Relaxed structures from a DFT study of Re on Rh's site at the top of the slip by 1/6[11-2] on (111) in Rh (Fm-3m)

They can include metastable forms and reference structures, such as a clean host or a free molecule. Learned potentials proposed many of the starting structures, and made any amorphous part.

A guest at one site (ReRh119), relaxed in r2SCAN with the slip held:
120
Lattice="8.0634 -4.6554 0 0 9.3109 0 -0.5913 1.2104 22.0072" pbc="T T T"
Rh 5.376 -1.552 1.064
Rh 1.345 0.776 1.067
Rh 4.031 0.776 1.068
Rh 6.719 0.776 1.064
Rh -0.002 3.105 1.069
Rh 2.688 3.104 1.066
Rh 5.378 3.105 1.07
Rh 1.344 5.431 1.065
Rh 4.031 5.431 1.064
Rh 6.72 5.431 1.064
Rh 0 7.759 1.063
Rh 2.688 7.757 1.069
Rh 4.032 -0.774 3.261
Rh 6.722 -0.777 3.257
Rh 0.001 1.552 3.26
Rh 2.688 1.552 3.267
Rh 5.375 1.551 3.262
Rh 1.346 3.879 3.261
Rh 4.03 3.879 3.261
Rh 6.715 3.877 3.254
Rh 0 6.207 3.261
Rh 2.688 6.21 3.257
Rh 5.376 6.208 3.261
Rh 1.344 8.536 3.26
Rh 5.384 -0.004 5.442
Rh 2.689 4.667 5.441
Rh -0.012 9.304 5.434
Rh 6.723 -2.331 5.457
Rh 2.688 0.002 5.462
Rh 1.346 2.327 5.462
Rh 4.031 2.327 5.464
Rh 6.717 2.326 5.46
Rh 0.002 4.655 5.459
Rh 5.374 4.654 5.459
Rh 1.344 6.988 5.457
Rh 4.033 6.985 5.459
Rh 5.376 -1.551 7.649
Rh -0.013 3.111 7.64
Rh 1.346 5.431 7.649
Rh 6.722 5.43 7.648
Rh 2.688 7.745 7.64
Rh 0 7.762 7.649
Rh 1.363 0.786 7.679
Rh 4.017 0.786 7.678
Rh 6.716 0.775 7.654
Rh 2.69 3.087 7.677
Rh 5.385 3.109 7.651
Rh 4.028 5.428 7.654
Rh 4.025 -0.763 9.827
Rh 6.719 -0.778 9.834
Re 2.666 1.538 9.825
Rh 0.028 1.561 9.83
Rh 5.352 1.556 9.837
Rh 1.351 3.867 9.825
Rh 4.024 3.857 9.837
Rh 6.727 3.884 9.837
Rh -0.003 6.212 9.837
Rh 2.686 6.208 9.834
Rh 5.378 6.202 9.837
Rh 1.364 8.554 9.83
Rh 4.778 -1.891 12.109
Rh 7.465 -1.894 12.117
Rh 0.747 0.431 12.119
Rh 3.445 0.445 12.078
Rh 6.13 0.434 12.116
Rh 2.108 2.762 12.075
Rh 4.791 2.766 12.13
Rh 7.47 2.763 12.115
Rh 0.752 5.084 12.108
Rh 3.442 5.091 12.117
Rh 6.127 5.089 12.115
Rh 2.093 7.411 12.117
Rh 7.475 -3.442 14.297
Rh 3.438 -1.122 14.305
Rh 6.125 -1.116 14.297
Rh 2.099 1.212 14.29
Rh 4.783 1.211 14.299
Rh 7.472 1.21 14.297
Rh 0.748 3.539 14.305
Rh 3.439 3.536 14.298
Rh 6.132 3.54 14.302
Rh 2.096 5.862 14.297
Rh 4.785 5.866 14.298
Rh 0.757 8.195 14.297
Rh 6.128 -2.668 16.489
Rh 2.096 -0.341 16.489
Rh 4.784 -0.341 16.489
Rh 7.47 -0.341 16.491
Rh 0.754 1.985 16.488
Rh 3.44 1.986 16.485
Rh 6.129 1.988 16.491
Rh 2.096 4.313 16.488
Rh 4.786 4.314 16.492
Rh 7.473 4.315 16.49
Rh 0.753 6.641 16.489
Rh 3.44 6.64 16.49
Rh 4.784 -1.894 18.685
Rh 7.472 -1.894 18.685
Rh 0.753 0.435 18.685
Rh 3.441 0.435 18.684
Rh 6.129 0.433 18.682
Rh 2.097 2.762 18.681
Rh 4.784 2.762 18.685
Rh 7.472 2.762 18.684
Rh 0.753 5.09 18.686
Rh 3.44 5.091 18.682
Rh 6.128 5.09 18.684
Rh 2.096 7.419 18.685
Rh 7.472 -3.445 20.878
Rh 3.44 -1.117 20.879
Rh 6.129 -1.117 20.879
Rh 2.097 1.211 20.88
Rh 4.784 1.211 20.878
Rh 7.471 1.21 20.879
Rh 0.753 3.538 20.88
Rh 3.44 3.537 20.88
Rh 6.128 3.539 20.879
Rh 2.097 5.866 20.878
Rh 4.784 5.865 20.879
Rh 0.753 8.194 20.879

A guest at one site (ReRh119), relaxed in r2SCAN with the slip held:
120
Lattice="8.0634 -4.6554 0 0 9.3109 0 -0.5913 1.2104 22.0072" pbc="T T T"
Rh 5.378 -1.553 1.062
Rh 1.344 0.776 1.071
Rh 4.031 0.776 1.066
Rh 6.719 0.776 1.066
Rh 0.001 3.103 1.065
Rh 2.687 3.103 1.065
Rh 5.374 3.103 1.064
Rh 1.344 5.434 1.063
Rh 4.032 5.431 1.066
Rh 6.72 5.431 1.065
Rh 0 7.76 1.065
Rh 2.688 7.76 1.066
Rh 4.039 -0.78 3.246
Rh 1.344 3.889 3.245
Rh 6.711 3.875 3.245
Rh 6.723 -0.777 3.262
Rh 5.373 1.549 3.262
Rh 0.002 1.551 3.266
Rh 2.686 1.551 3.267
Rh 4.028 3.878 3.262
Rh 0 6.21 3.263
Rh 2.689 6.211 3.262
Rh 5.377 6.206 3.262
Rh 1.344 8.537 3.267
Rh 6.711 -2.324 5.454
Rh 2.673 0.009 5.479
Rh 5.376 0 5.458
Rh 1.344 2.312 5.479
Rh 4.04 2.332 5.453
Rh 6.719 2.329 5.458
Rh 0.002 4.655 5.459
Rh 2.687 4.655 5.458
Rh 5.376 4.655 5.458
Rh 1.344 6.974 5.454
Rh 4.032 6.985 5.459
Rh 0.013 9.317 5.476
Rh 5.375 -1.55 7.648
Rh 0.01 3.081 7.649
Rh 2.671 3.078 7.65
Rh 5.375 3.104 7.646
Rh 1.345 5.429 7.649
Rh 6.748 5.431 7.647
Rh 0.014 7.784 7.648
Rh 2.673 7.78 7.65
Re 1.353 0.781 7.676
Rh 4.002 0.773 7.651
Rh 6.72 0.778 7.65
Rh 4.032 5.43 7.65
Rh 4.038 -0.783 9.841
Rh 6.716 -0.775 9.83
Rh 0.001 1.537 9.815
Rh 2.696 1.557 9.823
Rh 5.38 1.553 9.829
Rh 1.341 3.888 9.84
Rh 4.035 3.883 9.829
Rh 6.713 3.876 9.839
Rh 0.004 6.205 9.83
Rh 2.687 6.205 9.829
Rh 5.376 6.212 9.831
Rh 1.331 8.543 9.816
Rh 4.784 -1.894 12.116
Rh 7.472 -1.882 12.124
Rh 0.752 0.434 12.11
Rh 3.437 0.435 12.111
Rh 6.126 0.436 12.112
Rh 2.095 2.76 12.111
Rh 4.782 2.76 12.115
Rh 7.473 2.763 12.111
Rh 0.751 5.09 12.116
Rh 3.44 5.087 12.112
Rh 6.129 5.091 12.111
Rh 2.107 7.411 12.125
Rh 7.473 -3.445 14.294
Rh 3.442 -1.118 14.304
Rh 6.128 -1.117 14.297
Rh 2.095 1.209 14.293
Rh 4.784 1.211 14.296
Rh 7.47 1.211 14.297
Rh 0.753 3.54 14.303
Rh 3.44 3.537 14.297
Rh 6.129 3.539 14.297
Rh 2.097 5.866 14.297
Rh 4.785 5.864 14.297
Rh 0.752 8.194 14.295
Rh 6.128 -2.67 16.488
Rh 2.096 -0.341 16.489
Rh 4.785 -0.341 16.487
Rh 7.473 -0.342 16.49
Rh 0.753 1.985 16.487
Rh 3.44 1.986 16.487
Rh 6.128 1.987 16.489
Rh 2.096 4.315 16.487
Rh 4.785 4.314 16.489
Rh 7.472 4.314 16.488
Rh 0.752 6.642 16.488
Rh 3.44 6.641 16.489
Rh 4.785 -1.893 18.684
Rh 7.472 -1.893 18.685
Rh 0.753 0.435 18.684
Rh 3.439 0.435 18.683
Rh 6.129 0.434 18.683
Rh 2.096 2.761 18.684
Rh 4.783 2.762 18.684
Rh 7.472 2.763 18.684
Rh 0.753 5.089 18.683
Rh 3.441 5.089 18.684
Rh 6.129 5.09 18.683
Rh 2.097 7.418 18.684
Rh 7.473 -3.445 20.879
Rh 3.44 -1.117 20.877
Rh 6.127 -1.116 20.881
Rh 2.095 1.211 20.88
Rh 4.784 1.211 20.877
Rh 7.472 1.21 20.877
Rh 0.753 3.538 20.879
Rh 3.442 3.538 20.882
Rh 6.128 3.538 20.877
Rh 2.096 5.866 20.876
Rh 4.784 5.866 20.877
Rh 0.753 8.192 20.881

A guest at one site (ReRh119), relaxed in r2SCAN with the slip held:
120
Lattice="8.0634 -4.6554 0 0 9.3109 0 -0.5913 1.2104 22.0072" pbc="T T T"
Rh 5.378 -1.554 1.066
Rh 1.344 0.778 1.071
Rh 4.04 0.771 1.051
Rh 6.722 0.775 1.067
Rh 0.002 3.103 1.069
Rh 2.686 3.103 1.07
Rh 5.373 3.101 1.067
Rh 1.344 5.442 1.05
Rh 4.029 5.43 1.067
Rh 6.711 5.426 1.051
Rh 0 7.762 1.067
Rh 2.688 7.762 1.067
Rh 4.032 -0.775 3.263
Rh 6.711 -0.771 3.257
Rh 0.012 1.559 3.28
Rh 2.674 1.559 3.283
Rh 5.375 1.552 3.263
Rh 1.344 3.865 3.281
Rh 4.04 3.884 3.257
Rh 6.72 3.88 3.264
Rh 0.001 6.207 3.263
Rh 2.687 6.207 3.263
Rh 5.376 6.207 3.263
Rh 1.344 8.526 3.257
Rh 6.745 -2.328 5.457
Rh 2.676 0.023 5.459
Rh 5.376 0 5.457
Re 1.343 2.327 5.456
Rh 4.007 2.328 5.459
Rh 6.72 2.328 5.457
Rh 0.013 4.633 5.457
Rh 2.675 4.633 5.457
Rh 5.375 4.655 5.457
Rh 1.344 6.984 5.457
Rh 4.031 6.983 5.457
Rh 0.013 9.334 5.458
Rh 5.376 -1.551 7.648
Rh 1.344 0.791 7.631
Rh 6.72 0.774 7.648
Rh 0.014 3.096 7.63
Rh 2.672 3.095 7.628
Rh 5.375 3.104 7.648
Rh 4.032 5.431 7.648
Rh 0.001 7.76 7.648
Rh 2.687 7.761 7.648
Rh 4.041 0.772 7.655
Rh 1.345 5.441 7.653
Rh 6.711 5.427 7.654
Rh 4.028 -0.776 9.832
Rh -0.002 1.551 9.831
Rh 2.687 1.556 9.829
Rh 5.374 1.554 9.834
Rh 1.347 3.878 9.827
Rh 6.722 3.881 9.831
Rh -0.002 6.203 9.832
Rh 2.689 6.205 9.833
Rh 5.377 6.209 9.831
Rh 6.712 -0.77 9.851
Rh 4.039 3.883 9.851
Rh 1.346 8.526 9.851
Rh 4.785 -1.893 12.113
Rh 7.474 -1.892 12.113
Rh 0.754 0.436 12.114
Rh 3.441 0.434 12.114
Rh 6.126 0.435 12.118
Rh 2.096 2.761 12.108
Rh 4.784 2.762 12.119
Rh 7.472 2.762 12.112
Rh 0.753 5.091 12.113
Rh 3.439 5.09 12.119
Rh 6.129 5.09 12.112
Rh 2.095 7.416 12.117
Rh 7.472 -3.445 14.297
Rh 3.44 -1.118 14.297
Rh 6.128 -1.118 14.298
Rh 2.097 1.211 14.297
Rh 4.784 1.21 14.297
Rh 7.472 1.21 14.298
Rh 0.754 3.538 14.294
Rh 3.44 3.538 14.298
Rh 6.129 3.539 14.297
Rh 2.096 5.866 14.297
Rh 4.785 5.866 14.298
Rh 0.752 8.194 14.298
Rh 6.129 -2.669 16.488
Rh 2.097 -0.341 16.489
Rh 4.785 -0.341 16.488
Rh 7.473 -0.341 16.49
Rh 0.753 1.987 16.488
Rh 3.439 1.987 16.489
Rh 6.128 1.986 16.488
Rh 2.096 4.313 16.49
Rh 4.784 4.314 16.489
Rh 7.473 4.315 16.489
Rh 0.753 6.641 16.488
Rh 3.44 6.641 16.488
Rh 4.784 -1.894 18.682
Rh 7.472 -1.893 18.684
Rh 0.753 0.433 18.686
Rh 3.441 0.434 18.682
Rh 6.127 0.435 18.686
Rh 2.096 2.763 18.685
Rh 4.784 2.762 18.682
Rh 7.472 2.762 18.682
Rh 0.753 5.09 18.684
Rh 3.442 5.091 18.687
Rh 6.128 5.09 18.682
Rh 2.096 7.418 18.682
Rh 7.472 -3.444 20.877
Rh 3.44 -1.118 20.879
Rh 6.129 -1.118 20.877
Rh 2.096 1.211 20.877
Rh 4.787 1.209 20.874
Rh 7.473 1.21 20.877
Rh 0.753 3.538 20.883
Rh 3.44 3.538 20.878
Rh 6.128 3.538 20.879
Rh 2.096 5.865 20.878
Rh 4.782 5.865 20.875
Rh 0.753 8.197 20.875

A guest at one site (ReRh119), relaxed in r2SCAN with the slip held:
120
Lattice="8.0634 -4.6554 0 0 9.3109 0 -0.5913 1.2104 22.0072" pbc="T T T"
Rh 5.376 -1.551 1.068
Rh 1.356 0.783 1.087
Rh 4.019 0.784 1.087
Rh 6.719 0.775 1.068
Rh -0.009 3.109 1.061
Rh 2.688 3.089 1.086
Rh 5.384 3.108 1.062
Rh 1.345 5.431 1.068
Rh 4.03 5.431 1.068
Rh 6.72 5.43 1.068
Rh 2.688 7.749 1.062
Rh 0 7.76 1.068
Rh 4.019 -0.752 3.263
Rh 6.72 -0.776 3.262
Rh 0.025 1.552 3.261
Re 2.687 1.551 3.26
Rh 5.351 1.552 3.262
Rh 1.357 3.856 3.261
Rh 4.019 3.857 3.261
Rh 6.72 3.879 3.262
Rh 0 6.207 3.262
Rh 2.688 6.207 3.262
Rh 5.375 6.207 3.262
Rh 1.357 8.558 3.262
Rh 2.688 0.014 5.438
Rh 1.357 2.321 5.437
Rh 4.018 2.32 5.438
Rh 6.72 -2.328 5.456
Rh 5.384 -0.005 5.462
Rh 6.718 2.328 5.457
Rh 0 4.655 5.457
Rh 2.688 4.665 5.461
Rh 5.375 4.654 5.456
Rh 1.345 6.984 5.456
Rh 4.031 6.984 5.457
Rh -0.008 9.306 5.462
Rh 5.373 -1.55 7.649
Rh 1.346 0.777 7.646
Rh 4.029 0.776 7.646
Rh 6.717 0.778 7.649
Rh 2.687 3.102 7.645
Rh 1.344 5.428 7.648
Rh 4.032 5.428 7.649
Rh 6.722 5.434 7.648
Rh 0.003 7.76 7.649
Rh -0.009 3.107 7.665
Rh 5.386 3.109 7.665
Rh 2.687 7.749 7.666
Rh 4.032 -0.776 9.835
Rh 6.721 -0.773 9.838
Rh 0 1.55 9.836
Rh 2.688 1.552 9.829
Rh 5.374 1.552 9.834
Rh 1.345 3.879 9.834
Rh 4.031 3.878 9.835
Rh 6.718 3.879 9.837
Rh 0 6.208 9.833
Rh 2.69 6.206 9.837
Rh 5.376 6.207 9.833
Rh 1.343 8.536 9.836
Rh 4.784 -1.893 12.114
Rh 7.472 -1.894 12.116
Rh 0.753 0.435 12.114
Rh 3.44 0.435 12.113
Rh 6.128 0.433 12.112
Rh 2.096 2.761 12.11
Rh 4.784 2.762 12.114
Rh 7.472 2.763 12.115
Rh 0.753 5.09 12.114
Rh 3.439 5.091 12.111
Rh 6.129 5.09 12.115
Rh 2.096 7.418 12.115
Rh 7.473 -3.445 14.297
Rh 3.44 -1.117 14.297
Rh 6.128 -1.117 14.297
Rh 2.097 1.211 14.297
Rh 4.784 1.211 14.296
Rh 7.472 1.21 14.296
Rh 0.754 3.538 14.298
Rh 3.44 3.537 14.297
Rh 6.128 3.538 14.297
Rh 2.097 5.865 14.296
Rh 4.784 5.865 14.296
Rh 0.753 8.194 14.298
Rh 6.128 -2.669 16.486
Rh 2.097 -0.343 16.491
Rh 4.785 -0.341 16.486
Rh 7.471 -0.341 16.49
Rh 0.753 1.986 16.488
Rh 3.439 1.987 16.489
Rh 6.128 1.986 16.486
Rh 2.097 4.314 16.489
Rh 4.786 4.314 16.491
Rh 7.472 4.314 16.487
Rh 0.753 6.642 16.486
Rh 3.44 6.642 16.486
Rh 4.784 -1.893 18.684
Rh 7.473 -1.894 18.682
Rh 0.752 0.435 18.682
Rh 3.44 0.436 18.682
Rh 6.131 0.433 18.68
Rh 2.097 2.762 18.688
Rh 4.784 2.762 18.682
Rh 7.472 2.762 18.684
Rh 0.753 5.09 18.682
Rh 3.44 5.09 18.683
Rh 6.126 5.089 18.68
Rh 2.097 7.421 18.68
Rh 7.463 -3.45 20.863
Rh 3.441 -1.114 20.88
Rh 6.131 -1.12 20.879
Rh 2.096 1.212 20.883
Rh 4.793 1.206 20.863
Rh 7.475 1.209 20.88
Rh 0.754 3.537 20.882
Rh 3.439 3.537 20.883
Rh 6.126 3.536 20.879
Rh 2.096 5.876 20.863
Rh 4.781 5.864 20.88
Rh 0.752 8.197 20.879

A guest at one site (ReRh119), relaxed in r2SCAN with the slip held:
120
Lattice="8.0634 -4.6554 0 0 9.3109 0 -0.5913 1.2104 22.0072" pbc="T T T"
Rh 5.375 -1.551 1.067
Re 1.344 0.776 1.066
Rh 4.006 0.776 1.068
Rh 6.72 0.776 1.067
Rh 0.013 3.081 1.066
Rh 2.674 3.08 1.067
Rh 5.376 3.104 1.067
Rh 1.344 5.431 1.067
Rh 4.031 5.431 1.067
Rh 6.745 5.432 1.066
Rh 0.013 7.782 1.067
Rh 2.675 7.782 1.067
Rh 0.013 1.544 3.241
Rh 2.675 1.545 3.243
Rh 1.344 8.55 3.242
Rh 4.041 -0.781 3.267
Rh 6.719 -0.777 3.26
Rh 5.375 1.553 3.261
Rh 1.344 3.889 3.267
Rh 4.032 3.878 3.26
Rh 6.711 3.875 3.266
Rh 0.001 6.208 3.26
Rh 2.686 6.208 3.26
Rh 5.376 6.208 3.261
Rh 6.712 -2.322 5.473
Rh 2.686 0.001 5.455
Rh 5.373 0.002 5.457
Rh 1.344 2.326 5.454
Rh 4.04 2.333 5.475
Rh 6.723 2.329 5.458
Rh -0.001 4.652 5.457
Rh 2.688 4.652 5.457
Rh 5.378 4.658 5.457
Rh 1.344 6.973 5.474
Rh 4.029 6.984 5.457
Rh 0.001 9.312 5.454
Rh 1.344 0.776 7.645
Rh 6.72 0.776 7.649
Rh 4.032 5.431 7.65
Rh 5.373 -1.551 7.653
Rh 4.032 0.777 7.651
Rh -0.001 3.103 7.651
Rh 2.688 3.103 7.651
Rh 5.379 3.105 7.654
Rh 1.344 5.428 7.654
Rh 6.72 5.432 7.65
Rh 0.001 7.76 7.651
Rh 2.687 7.759 7.651
Rh 4.033 -0.778 9.831
Rh 6.72 -0.776 9.836
Rh 0.001 1.552 9.831
Rh 2.687 1.552 9.832
Rh 5.375 1.552 9.835
Rh 1.342 3.88 9.83
Rh 4.031 3.879 9.835
Rh 6.719 3.88 9.831
Rh 0.001 6.208 9.835
Rh 2.688 6.208 9.836
Rh 5.377 6.207 9.835
Rh 1.344 8.535 9.833
Rh 4.785 -1.893 12.113
Rh 7.473 -1.893 12.114
Rh 0.753 0.435 12.113
Rh 3.44 0.435 12.112
Rh 6.128 0.434 12.113
Rh 2.097 2.762 12.114
Rh 4.784 2.762 12.114
Rh 7.473 2.763 12.112
Rh 0.752 5.09 12.112
Rh 3.439 5.089 12.113
Rh 6.129 5.09 12.112
Rh 2.097 7.418 12.114
Rh 7.473 -3.445 14.296
Rh 3.44 -1.117 14.294
Rh 6.126 -1.117 14.299
Rh 2.096 1.211 14.297
Rh 4.785 1.21 14.295
Rh 7.472 1.21 14.294
Rh 0.753 3.538 14.296
Rh 3.443 3.539 14.3
Rh 6.128 3.538 14.294
Rh 2.096 5.866 14.295
Rh 4.784 5.866 14.294
Rh 0.752 8.192 14.299
Rh 6.129 -2.67 16.486
Rh 2.096 -0.34 16.487
Rh 4.787 -0.342 16.484
Rh 7.473 -0.342 16.487
Rh 0.753 1.986 16.492
Rh 3.439 1.985 16.487
Rh 6.128 1.986 16.488
Rh 2.095 4.314 16.487
Rh 4.782 4.313 16.485
Rh 7.472 4.315 16.486
Rh 0.753 6.645 16.484
Rh 3.44 6.642 16.488
Rh 4.787 -1.896 18.684
Rh 7.474 -1.894 18.687
Rh 0.753 0.436 18.688
Rh 3.449 0.43 18.668
Rh 6.131 0.433 18.684
Rh 2.095 2.761 18.688
Rh 4.782 2.76 18.685
Rh 7.472 2.766 18.684
Rh 0.752 5.1 18.668
Rh 3.437 5.089 18.684
Rh 6.119 5.085 18.668
Rh 2.097 7.421 18.685
Rh 7.486 -3.438 20.899
Rh 3.44 -1.116 20.88
Rh 6.119 -1.112 20.874
Rh 2.083 1.218 20.9
Rh 4.783 1.21 20.88
Rh 7.474 1.21 20.88
Rh 0.753 3.524 20.899
Rh 3.449 3.543 20.875
Rh 6.128 3.539 20.88
Rh 2.095 5.865 20.881
Rh 4.785 5.865 20.88
Rh 0.753 8.184 20.874
